Relaxed crystal structures

NiCr2O4 (Fd-3m), relaxed in r2SCAN:
{"group": "Fd-3m", "origin": 2, "cell": {"a": 8.297}, "sites": [["Ni", "8a", 0.125, 0.125, 0.125], ["Cr", "16d", 0.5, 0.5, 0.5], ["O", "32e", 0.2608, 0.2608, 0.2608]]}

NiCr2O4 (C2/m), relaxed in r2SCAN:
{"group": "C2/m", "cell": {"a": 9.939, "b": 5.854, "c": 6.041, "beta": 125.87}, "sites": [["Ni", "4i", 0.364, 0, 0.6102], ["Cr", "2a", 0, 0, 0], ["Cr", "2c", 0, 0, 0.5], ["Cr", "4e", 0.25, 0.25, 0], ["O", "4i", 0.2455, 0, 0.2135], ["O", "4i", 0.2449, 0, 0.7761], ["O", "8j", 0.0043, 0.2258, 0.7538]]}

FeCr2N4 (Fd-3m), relaxed in r2SCAN:
{"group": "Fd-3m", "origin": 2, "cell": {"a": 8.188}, "sites": [["Fe", "8a", 0.125, 0.125, 0.125], ["Cr", "16d", 0.5, 0.5, 0.5], ["N", "32e", 0.2567, 0.2567, 0.2567]]}

Mn2CrO4 (Fd-3m), relaxed in r2SCAN:
{"group": "Fd-3m", "origin": 2, "cell": {"a": 8.498}, "sites": [["Cr", "8a", 0.125, 0.125, 0.125], ["Mn", "16d", 0.5, 0.5, 0.5], ["O", "32e", 0.2483, 0.2483, 0.2483]]}
